Relaxed surfaces of Sc8N5 (R-3m)

Miller indices refer to the conventional cell with roughly a = 3.2 Å, c = 63.6 Å. A slab's termination, or an adsorbate's site, needn't be the most stable one. Unless it was free, the lattice is the bulk crystal's, which may come from another functional.

A (0001) slab with O added as an adsorbate (N20OSc32), relaxed in RPBE with the first 24 atoms held:
53
Lattice="6.4964 0 0 -3.2482 5.626 0 0 0 33.3178" pbc="T T F"
Sc 1.624 0.938 6.173
Sc 4.872 0.938 6.173
Sc 0 3.751 6.173
Sc 3.248 3.751 6.173
N 0 1.875 7.451
N 3.248 1.875 7.451
N -1.624 4.688 7.451
N 1.624 4.688 7.451
Sc 0 0 8.643
Sc 3.248 0 8.643
Sc -1.624 2.813 8.643
Sc 1.624 2.813 8.643
Sc 0 1.875 11.59
Sc 3.248 1.875 11.59
Sc -1.624 4.688 11.59
Sc 1.624 4.688 11.59
N 0 0 12.819
N 3.248 0 12.819
N -1.624 2.813 12.819
N 1.624 2.813 12.819
Sc 1.624 0.938 14.045
Sc 4.872 0.938 14.045
Sc 0 3.751 14.045
Sc 3.248 3.751 14.045
Sc 0 0 17.015
Sc 3.248 0 17.017
Sc -1.624 2.813 17.017
Sc 1.624 2.813 17.017
N 1.624 0.938 18.123
N 4.872 0.938 18.123
N 0 3.751 18.122
N 3.248 3.751 18.123
Sc 0 1.868 19.567
Sc 3.248 1.875 19.562
Sc -1.63 4.692 19.567
Sc 1.63 4.692 19.567
N 0 0 20.802
N -1.623 2.814 20.81
N 1.623 2.814 20.81
N 0 5.625 20.81
Sc 1.646 0.95 22.105
Sc 4.851 0.95 22.105
Sc 3.248 3.726 22.105
Sc 0 3.751 22.058
N 0 1.854 23.479
N 3.248 1.875 23.503
N -1.643 4.699 23.479
N 1.643 4.699 23.479
Sc 0 0 24.551
Sc -1.547 2.858 24.7
Sc 1.547 2.858 24.7
Sc 0 5.537 24.7
O 0 3.751 25.686

A (0001) slab with O added as an adsorbate (N20OSc32), relaxed in RPBE with the first 28 atoms held:
53
Lattice="6.4964 0 0 -3.2482 5.626 0 0 0 33.3178" pbc="T T F"
Sc 0 0 6.196
Sc 3.248 0 6.196
Sc -1.624 2.813 6.196
Sc 1.624 2.813 6.196
N 0 1.875 7.309
N 3.248 1.875 7.309
N -1.624 4.688 7.309
N 1.624 4.688 7.309
Sc 1.624 0.938 8.735
Sc 4.872 0.938 8.735
Sc 0 3.751 8.735
Sc 3.248 3.751 8.735
N 0 0 10.001
N 3.248 0 10.001
N -1.624 2.813 10.001
N 1.624 2.813 10.001
Sc 0 1.875 11.26
Sc 3.248 1.875 11.26
Sc -1.624 4.688 11.26
Sc 1.624 4.688 11.26
N 1.624 0.938 12.691
N 4.872 0.938 12.691
N 0 3.751 12.691
N 3.248 3.751 12.691
Sc 0 0 13.802
Sc 3.248 0 13.802
Sc -1.624 2.813 13.802
Sc 1.624 2.813 13.802
Sc 1.624 0.938 16.775
Sc 4.872 0.938 16.775
Sc 0 3.751 16.774
Sc 3.248 3.75 16.775
N 0 0 18
N 3.248 0.001 18.003
N 1.625 2.813 18.003
N 4.871 2.813 18.003
Sc 0 1.876 19.233
Sc 3.248 1.875 19.235
Sc -1.623 4.688 19.233
Sc 1.623 4.688 19.233
Sc 0 0 22.138
Sc 3.248 0.02 22.206
Sc 1.641 2.803 22.206
Sc 4.855 2.803 22.206
N 0 1.874 23.348
N -1.625 4.689 23.348
N 1.625 4.689 23.348
N 3.248 1.875 23.361
Sc 0 3.751 24.635
Sc 1.559 0.9 24.718
Sc 4.938 0.9 24.718
Sc 3.248 3.826 24.718
O 0 0 25.686

A (0001) slab with O added as an adsorbate (N15OSc24), relaxed in r2SCAN with the first 30 atoms held:
40
Lattice="0 5.5643 0 -4.8188 2.7821 0 0 0 33.1698" pbc="T T F"
Sc 0 0 6.169
Sc -1.606 2.782 6.169
Sc -3.213 5.564 6.169
N -3.213 1.855 7.438
N 0 1.855 7.438
N -1.606 4.637 7.438
Sc -1.606 0.927 8.613
Sc -3.213 3.71 8.613
Sc 0 3.71 8.613
Sc -3.213 1.855 11.566
Sc 0 1.855 11.566
Sc -1.606 4.637 11.566
N -1.606 0.927 12.681
N -3.213 3.71 12.681
N 0 3.71 12.681
Sc 0 0 14.086
Sc -1.606 2.782 14.086
Sc -3.213 5.564 14.086
N -3.213 1.855 15.335
N 0 1.855 15.335
N -1.606 4.637 15.335
Sc -1.606 0.927 16.584
Sc -3.213 3.71 16.584
Sc 0 3.71 16.584
N 0 0 17.989
N -1.606 2.782 17.989
N -3.213 5.564 17.989
Sc -3.213 1.855 19.104
Sc 0 1.855 19.104
Sc -1.606 4.637 19.104
Sc -0.006 0.003 21.997
Sc -1.612 2.786 22.114
Sc -3.218 5.568 22.114
N -0.006 1.815 23.207
N -3.256 1.88 23.207
N -1.575 4.662 23.207
Sc -1.536 0.887 24.568
Sc -3.294 3.669 24.568
Sc -0.006 3.8 24.568
O -0.005 0.003 25.518
